Relaxed point defects in BaCuSb (P63/mmc)

Each is one defect in a periodic cell, named by the atoms that it adds and removes. Nearby atoms may have rearranged, and its site needn't be the most stable one. Unless it was free, the lattice is the bulk crystal's, which may come from another functional.

One Cu vacancy (Ba18Cu17Sb18), relaxed in r2SCAN+rVV10:
53
Lattice="0 0 9.5185 13.7136 0 0 -6.8568 11.8764 0" pbc="T T T"
Ba 6.857 3.956 0
Ba -4.569 7.919 0
Ba 4.569 7.919 0
Ba 0 0.045 0.061
Ba -2.246 3.936 0.061
Ba 2.246 3.936 0.061
Sb 2.347 1.284 2.38
Sb 6.857 1.319 2.38
Sb 11.366 1.284 2.38
Cu 4.588 2.623 2.38
Cu 9.125 2.623 2.38
Sb 0 5.35 2.38
Sb 4.571 5.278 2.38
Sb 9.143 5.278 2.38
Cu -2.28 6.621 2.38
Cu 2.28 6.621 2.38
Cu 6.857 6.598 2.38
Sb -2.285 9.237 2.38
Sb 2.285 9.237 2.38
Sb 6.857 9.237 2.38
Cu -4.549 10.55 2.38
Cu 4.549 10.55 2.38
Cu 0 10.557 2.38
Ba 0 0.045 4.698
Ba -2.246 3.936 4.698
Ba 2.246 3.936 4.698
Ba 4.572 -0.001 4.761
Ba 9.141 -0.001 4.761
Ba 6.857 3.956 4.759
Ba -4.569 7.919 4.759
Ba 0 7.919 4.761
Ba 4.569 7.919 4.759
Cu 2.281 1.322 7.139
Cu 6.857 1.33 7.139
Cu 11.433 1.322 7.139
Sb 0 2.639 7.139
Sb 4.559 2.648 7.139
Sb 9.155 2.648 7.139
Cu 0 5.273 7.139
Cu 4.565 5.275 7.139
Cu 9.148 5.275 7.139
Sb -2.287 6.582 7.139
Sb 2.287 6.582 7.139
Sb 6.857 6.598 7.139
Cu -2.294 9.232 7.139
Cu 2.294 9.232 7.139
Cu 6.857 9.244 7.139
Sb -4.585 10.563 7.139
Sb 0 10.557 7.139
Sb 4.585 10.563 7.139
Ba 4.572 -0.001 9.517
Ba 9.141 -0.001 9.517
Ba 0 7.919 9.517

One Sb vacancy (Ba18Cu18Sb17, charge +1), loosely relaxed in r2SCAN+rVV10:
53
Lattice="0 0 9.5185 13.7136 0 0 6.8568 11.8764 0" pbc="T T T"
Ba 6.864 3.962 0.015
Ba 4.587 7.91 0.023
Ba 9.139 7.897 0.032
Ba 13.714 7.923 0.02
Ba 11.441 11.87 0.026
Ba 15.99 11.864 0.021
Sb 2.275 1.347 2.38
Sb 6.862 1.337 2.376
Sb 11.448 1.344 2.372
Cu 9.158 2.649 2.376
Cu 4.564 2.652 2.381
Cu 13.716 2.664 2.378
Sb 4.559 5.275 2.359
Sb 9.167 5.274 2.39
Sb 13.72 5.275 2.375
Cu 6.86 6.619 2.378
Cu 11.441 6.598 2.377
Cu 15.996 6.598 2.378
Sb 11.424 9.245 2.377
Sb 16.013 9.243 2.374
Sb 6.858 9.281 2.376
Cu 9.141 10.593 2.377
Cu 13.717 10.569 2.377
Cu 18.288 10.592 2.379
Ba 6.853 3.963 4.737
Ba 4.581 7.9 4.726
Ba 9.13 7.905 4.727
Ba 13.712 7.922 4.734
Ba 11.438 11.869 4.734
Ba 15.987 11.865 4.727
Ba 13.718 0.042 4.796
Ba 11.472 3.94 4.802
Ba 15.962 3.935 4.814
Cu 2.497 1.2 7.144
Cu 11.208 1.187 7.137
Cu 6.862 1.279 7.139
Sb 4.604 2.657 7.142
Sb 9.118 2.661 7.129
Cu 4.58 5.292 7.139
Cu 9.149 5.294 7.136
Cu 13.716 5.464 7.14
Sb 6.861 6.582 7.138
Sb 11.414 6.615 7.136
Sb 16.02 6.615 7.138
Cu 6.863 9.202 7.14
Cu 11.434 9.248 7.139
Cu 15.995 9.252 7.136
Sb 9.132 10.521 7.144
Sb 13.713 10.542 7.136
Sb 18.303 10.517 7.129
Ba 13.717 0.042 9.475
Ba 11.471 3.937 9.463
Ba 15.96 3.933 9.462

One Sb vacancy (Ba18Cu18Sb17, charge +2, atomic moments summing to 0.3 μB), loosely relaxed in r2SCAN+rVV10:
53
Lattice="0 0 9.5185 13.7136 0 0 6.8568 11.8764 0" pbc="T T T"
Ba 6.864 3.956 0.023
Ba 4.585 7.909 0.031
Ba 9.134 7.901 0.036
Ba 13.715 7.941 0.037
Ba 11.457 11.862 0.042
Ba 15.975 11.862 0.039
Sb 2.275 1.349 2.376
Sb 6.864 1.34 2.376
Sb 11.451 1.346 2.376
Cu 4.567 2.648 2.379
Cu 9.157 2.646 2.378
Cu 13.718 2.667 2.378
Sb 4.561 5.274 2.362
Sb 9.165 5.274 2.388
Sb 13.719 5.28 2.375
Cu 6.86 6.608 2.378
Cu 11.438 6.605 2.377
Cu 15.999 6.604 2.378
Sb 11.42 9.244 2.378
Sb 16.02 9.243 2.376
Sb 6.86 9.271 2.376
Cu 9.144 10.592 2.375
Cu 13.719 10.569 2.377
Cu 18.288 10.592 2.38
Ba 6.857 3.959 4.729
Ba 4.583 7.899 4.72
Ba 9.132 7.908 4.72
Ba 13.716 7.94 4.717
Ba 11.455 11.863 4.715
Ba 15.972 11.86 4.712
Ba 0.007 0.014 4.768
Ba 15.986 3.946 4.784
Ba 11.451 3.952 4.777
Cu 2.613 1.124 7.137
Cu 11.092 1.122 7.143
Cu 6.857 1.274 7.139
Sb 4.608 2.676 7.141
Sb 9.107 2.677 7.133
Cu 4.603 5.293 7.139
Cu 9.124 5.293 7.137
Cu 13.717 5.629 7.138
Sb 6.862 6.59 7.136
Sb 11.379 6.609 7.137
Sb 16.054 6.609 7.137
Cu 6.858 9.197 7.138
Cu 11.448 9.245 7.137
Cu 15.98 9.247 7.139
Sb 9.123 10.495 7.141
Sb 13.713 10.544 7.136
Sb 18.306 10.498 7.132
Ba 13.715 0.013 9.503
Ba 11.445 3.948 9.493
Ba 15.98 3.948 9.487

One Ba vacancy (Ba17Cu18Sb18, charge -2), relaxed in r2SCAN+rVV10:
53
Lattice="0 0 9.5185 13.7136 0 0 6.8568 11.8764 0" pbc="T T T"
Ba 6.855 3.961 0
Sb 6.855 1.337 2.348
Sb 4.566 5.294 2.34
Sb 9.154 5.304 2.329
Sb 2.263 1.32 2.401
Sb 11.433 1.324 2.418
Cu 4.534 2.639 2.372
Cu 13.705 2.628 2.39
Cu 9.165 2.652 2.372
Sb 13.713 5.293 2.36
Cu 6.856 6.646 2.371
Cu 11.43 6.627 2.371
Cu 15.996 6.619 2.372
Sb 6.853 9.272 2.399
Sb 11.434 9.259 2.364
Sb 15.998 9.253 2.369
Cu 9.119 10.585 2.377
Cu 13.716 10.583 2.367
Cu 18.303 10.589 2.371
Ba 6.853 3.96 4.735
Ba 13.711 -0.001 4.752
Ba 15.986 3.941 4.756
Ba 11.434 3.95 4.752
Ba 9.132 7.928 4.756
Ba 13.714 7.921 4.777
Ba 18.292 7.938 4.753
Ba 11.406 11.872 4.753
Ba 16.017 11.872 4.756
Cu 2.265 1.29 7.123
Cu 6.851 1.29 7.139
Cu 11.447 1.291 7.111
Sb 4.57 2.624 7.138
Sb 9.132 2.616 7.14
Sb 13.713 2.606 7.1
Cu 9.136 5.248 7.138
Cu 13.711 5.233 7.148
Cu 4.573 5.256 7.136
Sb 6.855 6.584 7.147
Cu 11.4 9.226 7.144
Cu 16.03 9.233 7.144
Cu 6.857 9.25 7.108
Sb 9.131 10.553 7.088
Sb 18.3 10.554 7.105
Sb 11.412 6.573 7.178
Sb 16.002 6.579 7.168
Sb 13.711 10.538 7.163
Ba 2.234 3.865 9.506
Ba 11.481 3.858 9.51
Ba 13.713 7.919 9.505
Ba 9.082 8.017 9.509
Ba 18.335 8.011 9.515
Ba 11.325 11.874 9.51
Ba 16.097 11.871 9.508

One interstitial Sb atom (Ba18Cu18Sb19, charge +1), relaxed in r2SCAN+rVV10:
55
Lattice="0 0 9.5185 13.7136 0 0 6.8568 11.8764 0" pbc="T T T"
Ba 6.863 3.853 0.021
Ba 11.412 11.8 0.022
Ba 16.019 11.804 0.02
Ba 4.62 7.845 0.061
Ba 9.086 7.851 0.075
Ba 6.858 11.722 0.06
Ba 13.695 7.73 0.351
Sb 2.285 1.242 2.376
Sb 6.858 1.224 2.379
Sb 11.43 1.243 2.382
Cu 4.568 2.534 2.38
Cu 9.145 2.534 2.378
Cu 13.715 2.503 2.379
Sb 13.716 5.083 2.376
Sb 4.569 5.159 2.375
Sb 9.147 5.157 2.381
Cu 6.857 6.479 2.379
Cu 11.393 6.468 2.381
Cu 16.03 6.47 2.376
Sb 6.857 9.141 2.378
Sb 11.384 9.168 2.391
Sb 16.043 9.167 2.366
Cu 9.13 10.497 2.38
Cu 13.714 10.477 2.379
Cu 18.294 10.495 2.378
Ba 13.717 7.727 4.404
Ba 6.853 3.853 4.735
Ba 9.089 7.849 4.692
Ba 4.624 7.851 4.682
Ba 6.856 11.723 4.697
Ba 11.409 11.801 4.735
Ba 16.014 11.8 4.735
Ba 2.249 3.854 4.772
Ba 11.477 3.859 4.783
Cu 2.36 1.12 7.141
Cu 11.386 1.145 7.134
Cu 6.871 1.361 7.138
Sb 13.745 2.173 7.137
Sb 4.549 2.542 7.143
Sb 9.181 2.548 7.131
Cu 4.627 5.144 7.141
Cu 9.09 5.15 7.133
Sb 13.71 5.21 7.135
Sb 6.854 6.527 7.137
Sb 16.187 6.725 7.117
Cu 13.717 8.062 7.137
Cu 6.855 9.147 7.139
Cu 11.471 9.271 7.138
Cu 15.952 9.27 7.141
Sb 9.155 10.428 7.133
Sb 18.269 10.435 7.143
Sb 13.711 10.611 7.139
Sb 11.226 6.743 7.152
Ba 2.244 3.853 9.491
Ba 11.474 3.856 9.503

One interstitial Sb atom (Ba18Cu18Sb19, charge -1), loosely relaxed in r2SCAN+rVV10:
55
Lattice="0 0 9.5185 13.7136 0 0 6.8568 11.8764 0" pbc="T T T"
Ba 12.992 0.011 0.012
Ba 2.287 3.743 0.019
Ba 6.858 4.003 0.002
Ba 11.421 4.005 0.011
Sb 9.142 5.358 2.323
Sb 16.004 9.237 2.341
Cu 9.141 10.59 2.273
Cu 9.13 2.747 2.391
Sb 4.565 5.284 2.36
Sb 13.72 5.277 2.358
Cu 6.844 6.645 2.378
Cu 11.443 6.642 2.38
Cu 15.999 6.578 2.365
Sb 6.808 9.276 2.417
Sb 11.479 9.269 2.402
Sb 6.922 1.412 2.528
Sb 11.348 1.419 2.547
Cu 4.592 2.669 2.477
Cu 13.684 2.661 2.479
Cu 13.774 10.578 2.479
Cu 18.224 10.582 2.476
Sb 2.282 1.408 2.631
Ba 4.577 0.006 4.744
Ba 4.553 7.85 4.746
Ba 9.149 7.926 4.676
Ba 13.739 7.852 4.743
Ba 9.138 0.014 4.761
Ba 13.71 0.014 4.768
Ba 6.876 4.046 4.778
Ba 15.998 3.961 4.846
Ba 11.399 4.05 4.78
Sb 9.152 10.487 6.879
Cu 6.913 1.317 7.037
Cu 11.375 1.322 7.037
Cu 6.83 9.241 7.042
Cu 11.468 9.243 7.039
Sb 13.795 10.487 6.978
Sb 18.213 10.487 6.996
Sb 4.621 2.616 7.099
Sb 13.668 2.625 7.117
Cu 4.591 5.245 7.137
Cu 13.693 5.248 7.136
Cu 9.142 5.324 7.149
Cu 16.007 9.146 7.13
Sb 9.139 2.66 7.177
Sb 15.999 6.532 7.196
Sb 6.865 6.623 7.154
Sb 11.42 6.626 7.163
Cu 2.291 1.307 7.26
Sb 2.279 0 9.517
Ba 5.3 0.011 9.506
Ba 9.136 0.017 9.516
Ba 4.574 7.886 9.507
Ba 13.717 7.892 9.504
Ba 9.147 8.157 9.492

One interstitial Ba atom (Ba19Cu18Sb18, charge +2), loosely relaxed in r2SCAN+rVV10:
55
Lattice="0 0 9.5185 13.7136 0 0 6.8568 11.8764 0" pbc="T T T"
Ba 15.994 3.952 0.012
Ba 13.693 7.948 0.012
Ba 4.596 7.951 0.007
Ba 9.127 10.629 0.564
Sb 4.567 5.313 2.35
Sb 16.001 9.267 2.344
Sb 6.903 1.384 2.405
Sb 11.38 1.383 2.397
Cu 4.584 2.683 2.384
Cu 9.14 2.681 2.375
Cu 13.697 2.679 2.387
Sb 9.141 5.267 2.389
Sb 13.714 5.312 2.355
Cu 6.849 6.611 2.382
Cu 11.424 6.621 2.385
Cu 15.996 6.634 2.364
Cu 13.735 10.6 2.384
Cu 18.264 10.599 2.389
Sb 2.287 1.373 2.478
Sb 6.845 9.262 2.462
Sb 11.438 9.269 2.464
Cu 9.16 10.586 3.39
Ba 9.142 0.001 4.745
Ba 11.446 3.991 4.744
Ba 18.238 7.907 4.75
Ba 4.716 0.118 4.771
Ba 13.572 0.095 4.778
Ba 6.835 3.992 4.752
Ba 15.997 4.041 4.761
Ba 9.14 7.772 4.776
Ba 13.75 7.921 4.752
Sb 9.165 10.56 6.786
Cu 2.288 1.297 7.143
Cu 6.899 1.357 7.081
Cu 11.387 1.354 7.061
Sb 9.142 2.647 7.14
Sb 4.545 2.692 7.115
Sb 13.736 2.697 7.097
Cu 9.14 5.239 7.074
Cu 4.539 5.307 7.143
Cu 13.747 5.311 7.148
Sb 6.808 6.604 7.098
Sb 11.469 6.599 7.096
Cu 16.003 9.211 7.147
Cu 6.884 9.264 7.135
Cu 11.428 9.255 7.148
Sb 13.753 10.533 7.092
Sb 18.248 10.53 7.092
Sb 16 6.615 7.197
Ba 5.029 0.251 9.391
Ba 13.245 0.264 9.386
Ba 9.145 7.468 9.378
Ba 9.14 0.005 9.51
Ba 6.833 3.99 9.508
Ba 11.441 3.998 9.505

One interstitial Ba atom (Ba19Cu18Sb18, charge +1, atomic moments summing to 0.3 μB), loosely relaxed in r2SCAN+rVV10:
55
Lattice="0 0 9.5185 13.7136 0 0 6.8568 11.8764 0" pbc="T T T"
Ba 15.985 3.947 0.009
Ba 13.679 7.949 0.006
Ba 4.64 7.98 0.01
Ba 9.129 10.612 0.507
Sb 4.569 5.318 2.346
Sb 13.717 5.314 2.35
Cu 16.002 6.637 2.344
Sb 16.003 9.265 2.347
Sb 6.904 1.385 2.398
Sb 11.379 1.38 2.4
Cu 4.58 2.688 2.384
Cu 9.142 2.679 2.371
Cu 13.698 2.678 2.379
Sb 9.14 5.264 2.396
Cu 6.854 6.617 2.385
Cu 11.422 6.626 2.384
Cu 13.736 10.599 2.383
Cu 18.264 10.599 2.392
Sb 2.284 1.373 2.476
Sb 6.843 9.264 2.492
Sb 11.443 9.268 2.464
Cu 9.158 10.587 3.358
Ba 11.446 3.994 4.742
Ba 13.75 7.92 4.748
Ba 9.135 0.006 4.752
Ba 4.726 0.11 4.755
Ba 13.57 0.082 4.767
Ba 6.838 3.986 4.754
Ba 16 4.034 4.754
Ba 9.128 7.778 4.774
Ba 18.266 7.922 4.757
Sb 9.148 10.565 6.715
Cu 2.287 1.289 7.137
Cu 6.901 1.353 7.127
Cu 11.389 1.351 7.066
Sb 4.55 2.684 7.12
Sb 9.147 2.652 7.141
Sb 13.735 2.688 7.097
Cu 9.14 5.244 7.088
Cu 4.545 5.304 7.144
Cu 13.745 5.308 7.141
Sb 6.811 6.607 7.088
Sb 11.464 6.608 7.104
Cu 15.999 9.212 7.146
Cu 11.398 9.268 7.142
Sb 13.74 10.531 7.101
Sb 18.249 10.527 7.08
Sb 16.006 6.614 7.192
Cu 6.899 9.279 7.242
Ba 5.02 0.247 9.424
Ba 13.243 0.19 9.387
Ba 9.098 7.507 9.387
Ba 9.155 0.007 9.509
Ba 6.838 3.999 9.508
Ba 11.449 3.999 9.509

One interstitial Cu atom (Ba18Cu19Sb18, charge +1), loosely relaxed in r2SCAN+rVV10:
55
Lattice="0 0 9.5185 13.7136 0 0 6.8568 11.8764 0" pbc="T T T"
Ba 2.297 3.977 0.003
Ba 11.42 3.976 0.006
Ba 4.566 7.905 0.001
Ba 9.154 7.901 0.005
Ba 13.716 7.919 0.015
Ba 11.452 11.872 0.004
Ba 15.985 11.874 0.004
Cu 0.024 0.005 2.38
Sb 2.326 1.339 2.375
Sb 6.864 1.307 2.376
Sb 11.419 1.333 2.381
Cu 13.724 2.588 2.379
Cu 4.645 2.678 2.375
Cu 9.084 2.671 2.38
Sb 4.564 5.294 2.376
Sb 9.16 5.288 2.378
Sb 13.722 5.261 2.377
Cu 6.861 6.54 2.378
Cu 11.445 6.617 2.378
Cu 15.992 6.627 2.379
Sb 6.871 9.228 2.378
Sb 11.419 9.259 2.38
Sb 16.037 9.265 2.375
Cu 13.726 10.55 2.378
Cu 9.109 10.591 2.376
Cu 18.355 10.594 2.378
Ba 13.718 7.919 4.741
Ba 2.298 3.977 4.753
Ba 6.86 3.954 4.766
Ba 11.42 3.977 4.752
Ba 4.565 7.9 4.752
Ba 9.153 7.902 4.756
Ba 11.452 11.871 4.754
Ba 15.984 11.873 4.752
Ba 0.005 0.001 5.126
Cu 2.328 1.338 7.135
Cu 6.86 1.287 7.138
Cu 11.384 1.338 7.145
Sb 4.59 2.63 7.137
Sb 9.125 2.633 7.14
Sb 13.711 2.726 7.14
Cu 4.574 5.259 7.138
Cu 9.148 5.263 7.14
Cu 13.716 5.334 7.138
Sb 6.858 6.583 7.138
Sb 11.424 6.595 7.138
Sb 16.008 6.592 7.138
Cu 6.856 9.194 7.141
Cu 11.468 9.207 7.14
Cu 15.965 9.205 7.138
Sb 9.214 10.512 7.143
Sb 13.716 10.538 7.138
Sb 18.211 10.514 7.136
Ba 13.708 -0.001 9.152
Ba 6.861 3.953 9.509

Sb in place of one Ba atom (Ba17Cu18Sb19, charge +1), loosely relaxed in r2SCAN+rVV10:
54
Lattice="0 0 9.5185 13.7136 0 0 6.8568 11.8764 0" pbc="T T T"
Sb 13.761 0.086 0.024
Ba 13.715 7.914 0.004
Sb 2.227 1.315 2.268
Cu 13.682 2.612 2.284
Sb 6.868 9.326 2.29
Cu 9.136 10.582 2.308
Cu 18.298 10.592 2.294
Sb 6.851 1.318 2.372
Sb 11.438 1.313 2.354
Cu 4.57 2.646 2.359
Cu 9.126 2.658 2.376
Sb 4.555 5.291 2.41
Sb 9.133 5.308 2.397
Sb 13.708 5.272 2.379
Cu 6.846 6.623 2.369
Cu 11.422 6.612 2.38
Cu 15.989 6.61 2.383
Sb 11.423 9.255 2.378
Sb 16.01 9.252 2.367
Cu 13.715 10.563 2.379
Ba 11.435 3.939 4.747
Ba 4.607 7.951 4.744
Ba 4.563 -0.001 4.763
Ba 15.976 3.926 4.778
Ba 6.854 3.959 4.765
Ba 9.131 7.93 4.769
Ba 13.715 7.921 4.75
Ba 6.853 11.872 4.756
Ba 16.016 11.868 4.753
Cu 6.859 1.306 7.139
Sb 4.56 2.617 7.143
Sb 9.148 2.618 7.133
Cu 4.583 5.259 7.135
Cu 9.15 5.26 7.138
Cu 13.727 5.254 7.148
Sb 6.863 6.594 7.135
Sb 11.437 6.566 7.113
Sb 16.019 6.583 7.101
Cu 11.444 9.22 7.146
Cu 16.014 9.234 7.14
Sb 13.724 10.552 7.133
Cu 2.278 1.274 7.214
Cu 11.432 1.293 7.181
Sb 13.706 2.541 7.241
Cu 6.875 9.251 7.181
Sb 9.125 10.553 7.153
Sb 18.344 10.566 7.219
Ba 9.164 0.005 9.514
Ba 6.856 3.966 9.506
Ba 11.411 3.964 9.512
Ba 15.999 3.975 9.505
Ba 4.591 7.91 9.512
Ba 9.14 7.914 9.51
Ba 11.418 11.864 9.504

Sb in place of one Ba atom (Ba17Cu18Sb19, charge -3), relaxed in r2SCAN+rVV10:
54
Lattice="0 0 9.5185 13.7136 0 0 6.8568 11.8764 0" pbc="T T T"
Ba 9.363 0.005 0.013
Ba 6.87 3.916 0.015
Ba 11.29 11.854 0.011
Cu 13.713 2.548 2.078
Sb 6.887 1.265 2.342
Sb 4.58 5.257 2.33
Cu 4.599 2.605 2.388
Cu 9.165 2.614 2.38
Sb 13.716 5.247 2.374
Sb 9.133 5.273 2.365
Cu 6.854 6.631 2.369
Cu 11.436 6.591 2.376
Cu 16 6.575 2.355
Sb 11.439 9.224 2.375
Sb 16.026 9.215 2.355
Sb 6.882 9.26 2.371
Cu 13.745 10.528 2.359
Cu 9.148 10.58 2.427
Cu 18.323 10.562 2.393
Sb 2.342 1.325 2.538
Sb 11.406 1.303 2.589
Ba 2.309 3.946 4.699
Ba 11.42 3.962 4.721
Ba 4.595 7.888 4.733
Ba 6.847 3.894 4.759
Ba 9.121 7.894 4.756
Ba 13.731 7.924 4.761
Ba 11.435 11.847 4.8
Ba 16.015 11.843 4.815
Ba 6.868 11.858 4.761
Sb 13.731 2.71 6.889
Sb 18.285 10.49 7.025
Cu 9.142 5.235 7.136
Cu 13.722 5.312 7.14
Sb 6.856 6.546 7.149
Sb 11.424 6.576 7.124
Cu 6.854 9.207 7.115
Cu 11.42 9.215 7.129
Cu 16.017 9.209 7.141
Sb 9.137 10.504 7.075
Cu 2.193 1.25 7.231
Cu 6.866 1.288 7.202
Sb 4.547 2.601 7.178
Sb 9.176 2.602 7.156
Cu 4.568 5.232 7.167
Sb 16.018 6.57 7.159
Sb 13.723 10.537 7.209
Cu 11.522 1.263 7.334
Sb 13.379 1.132 9.33
Ba 15.898 3.829 9.494
Ba 11.444 3.933 9.511
Ba 13.718 7.905 9.511
Ba 4.625 7.98 9.512
Ba 9.111 7.965 9.511

Ba in place of one Sb atom (Ba19Cu18Sb17, charge +1, atomic moments summing to 0.7 μB), relaxed in r2SCAN+rVV10:
54
Lattice="0 0 9.5185 13.7136 0 0 6.8568 11.8764 0" pbc="T T T"
Ba 9.135 0.005 0.014
Ba 6.864 3.986 0.03
Ba 4.576 7.901 0.016
Ba 9.158 7.905 0.016
Ba 13.715 7.941 0.002
Ba 11.454 11.873 0.016
Ba 2.406 4.083 0.089
Ba 11.312 4.081 0.103
Ba 6.856 11.605 0.233
Cu 13.719 2.658 2.195
Sb 2.291 1.344 2.289
Sb 11.435 1.342 2.316
Sb 13.724 5.291 2.343
Sb 6.863 1.357 2.371
Cu 4.58 2.665 2.377
Cu 9.145 2.664 2.379
Sb 4.587 5.309 2.406
Sb 9.141 5.308 2.425
Cu 6.867 6.585 2.395
Cu 11.44 6.637 2.381
Cu 15.998 6.639 2.381
Sb 11.443 9.252 2.385
Sb 15.994 9.253 2.366
Cu 9.172 10.555 2.383
Cu 13.716 10.597 2.38
Cu 18.264 10.553 2.384
Sb 6.864 9.177 2.453
Ba 6.862 11.837 4.637
Ba 4.584 0.006 4.694
Ba 2.3 3.974 4.701
Ba 6.863 3.976 4.749
Ba 11.429 3.986 4.702
Ba 13.717 7.93 4.738
Ba 15.981 11.874 4.681
Ba 9.153 7.919 4.765
Ba 18.27 7.918 4.766
Cu 11.039 1.107 6.944
Cu 2.641 1.137 7.033
Cu 6.87 1.288 7.137
Sb 4.611 2.697 7.145
Cu 4.569 5.326 7.137
Cu 9.164 5.325 7.136
Sb 16 6.637 7.124
Sb 11.424 6.656 7.13
Cu 6.862 9.195 7.139
Cu 11.415 9.288 7.136
Cu 16.011 9.28 7.139
Sb 13.715 10.559 7.108
Sb 9.116 2.703 7.155
Cu 13.697 5.429 7.151
Sb 6.864 6.591 7.154
Sb 9.095 10.542 7.153
Sb 18.335 10.527 7.156
Ba 13.649 2.277 7.541

Ba in place of one Sb atom (Ba19Cu18Sb17, charge +3), loosely relaxed in r2SCAN+rVV10:
54
Lattice="0 0 9.5185 13.7136 0 0 6.8568 11.8764 0" pbc="T T T"
Ba 4.584 0.01 0.085
Ba 9.134 0.014 0.108
Ba 11.423 3.974 0.086
Ba 15.999 3.972 0.069
Ba 13.715 7.912 0.056
Ba 6.864 11.858 0.118
Sb 6.867 9.143 2.241
Sb 4.598 5.304 2.307
Sb 9.11 5.318 2.292
Cu 6.851 6.571 2.297
Sb 6.864 1.356 2.402
Cu 4.581 2.645 2.384
Cu 9.141 2.657 2.385
Cu 11.429 6.637 2.388
Cu 15.996 6.634 2.388
Sb 11.444 9.248 2.385
Sb 16.003 9.247 2.391
Cu 9.177 10.537 2.38
Cu 18.268 10.543 2.381
Cu 13.725 10.589 2.379
Sb 2.261 1.34 2.549
Sb 13.715 5.278 2.496
Sb 11.472 1.35 2.56
Cu 13.722 2.667 2.618
Ba 6.871 11.425 4.54
Ba 11.161 4.168 4.62
Ba 6.861 3.987 4.732
Ba 2.516 4.129 4.664
Ba 4.572 7.907 4.729
Ba 9.148 7.908 4.734
Ba 13.715 7.964 4.77
Ba 11.473 11.861 4.759
Ba 15.967 11.865 4.762
Ba 13.629 2.404 6.342
Cu 6.864 1.287 7.14
Sb 4.607 2.69 7.147
Cu 4.585 5.318 7.144
Cu 9.139 5.319 7.143
Sb 6.862 6.602 7.093
Sb 16.013 6.622 7.148
Cu 11.448 9.271 7.139
Cu 15.995 9.278 7.14
Cu 2.594 1.187 7.243
Sb 9.125 2.691 7.155
Cu 13.724 5.468 7.162
Sb 11.43 6.607 7.15
Cu 6.872 9.207 7.154
Sb 18.336 10.542 7.164
Sb 9.111 10.561 7.163
Sb 13.72 10.559 7.207
Cu 11.09 1.141 7.353
Ba 6.858 3.961 9.509
Ba 9.179 7.91 9.49
Ba 18.264 7.912 9.495

Ba in place of one Sb atom (Ba19Cu18Sb17, charge -1), relaxed in r2SCAN+rVV10:
54
Lattice="0 0 9.5185 13.7136 0 0 6.8568 11.8764 0" pbc="T T T"
Ba 4.576 0.005 0.037
Ba 9.148 0.015 0.048
Ba 11.443 3.947 0.034
Ba 15.976 3.973 0.024
Ba 20.545 11.872 0.103
Sb 4.569 5.3 2.295
Sb 9.144 5.302 2.313
Cu 6.86 6.573 2.297
Sb 6.857 9.167 2.258
Sb 2.3 1.337 2.382
Sb 11.425 1.339 2.448
Sb 6.86 1.353 2.365
Cu 4.57 2.663 2.372
Cu 9.153 2.662 2.375
Sb 13.718 5.282 2.384
Cu 11.442 6.634 2.373
Cu 15.987 6.637 2.371
Sb 11.447 9.253 2.378
Sb 15.996 9.258 2.366
Cu 9.172 10.551 2.364
Cu 13.717 10.601 2.375
Cu 18.269 10.556 2.36
Cu 13.723 2.628 2.724
Ba 6.888 11.593 4.476
Ba 4.577 0.02 4.735
Ba 6.853 3.992 4.685
Ba 2.37 4.062 4.666
Ba 11.353 4.081 4.677
Ba 4.561 7.893 4.722
Ba 9.137 7.888 4.72
Ba 13.721 7.94 4.745
Ba 9.144 0.017 4.753
Ba 13.714 2.145 6.658
Cu 6.857 1.313 7.125
Sb 4.596 2.711 7.071
Sb 9.107 2.706 7.08
Cu 4.557 5.329 7.136
Cu 9.163 5.324 7.135
Cu 13.712 5.351 7.13
Sb 6.857 6.592 7.111
Sb 15.997 6.648 7.132
Sb 11.435 6.653 7.138
Cu 6.859 9.205 7.13
Cu 11.399 9.288 7.132
Cu 16.03 9.288 7.135
Sb 9.078 10.57 7.071
Sb 13.712 10.573 7.145
Sb 18.348 10.569 7.053
Cu 2.624 1.169 7.383
Cu 11.111 1.19 7.46
Ba 6.861 3.964 9.494
Ba 9.165 7.94 9.478
Ba 13.718 7.939 9.516
Ba 18.271 7.933 9.477

Ba in place of one Sb atom (Ba19Cu18Sb17, charge -3), relaxed in r2SCAN+rVV10:
54
Lattice="0 0 9.5185 13.7136 0 0 6.8568 11.8764 0" pbc="T T T"
Ba 6.86 3.944 0.021
Ba 11.359 3.963 0.007
Ba 9.103 7.881 0.047
Ba 13.688 7.892 0.009
Ba 18.294 7.939 0.017
Ba 2.518 4.132 0.262
Cu 13.729 2.658 1.994
Sb 2.283 1.332 2.322
Sb 6.861 1.309 2.378
Sb 11.446 1.337 2.362
Cu 4.602 2.645 2.386
Cu 9.149 2.612 2.352
Sb 9.137 5.254 2.435
Sb 13.709 5.278 2.375
Cu 6.888 6.626 2.386
Cu 11.426 6.577 2.374
Cu 16.002 6.643 2.384
Sb 11.401 9.221 2.384
Sb 6.843 9.257 2.416
Sb 15.992 9.269 2.391
Cu 9.129 10.587 2.362
Cu 13.685 10.552 2.373
Cu 18.278 10.596 2.367
Sb 4.636 5.329 2.484
Ba 2.323 3.941 4.644
Ba 13.705 0.029 4.749
Ba 11.437 3.931 4.741
Ba 9.117 7.911 4.734
Ba 13.714 7.905 4.725
Ba 11.401 11.869 4.71
Ba 9.149 0.018 4.766
Ba 6.853 3.928 4.79
Ba 18.259 7.941 4.78
Cu 2.509 1.047 6.839
Cu 13.627 5.638 7.014
Cu 6.802 1.295 7.14
Cu 11.413 1.297 7.134
Cu 9.088 5.254 7.147
Sb 15.997 6.52 7.136
Sb 6.823 6.576 7.136
Cu 6.806 9.204 7.141
Cu 11.413 9.213 7.146
Cu 15.967 9.196 7.141
Sb 13.688 10.53 7.115
Sb 18.231 10.51 7.142
Sb 4.518 2.628 7.193
Sb 9.084 2.622 7.156
Cu 4.56 5.234 7.164
Sb 11.326 6.618 7.165
Sb 9.124 10.432 7.151
Ba 14.213 2.888 7.613
Ba 9.142 0.002 9.513
Ba 6.838 11.809 9.509
Ba 11.382 11.856 9.508
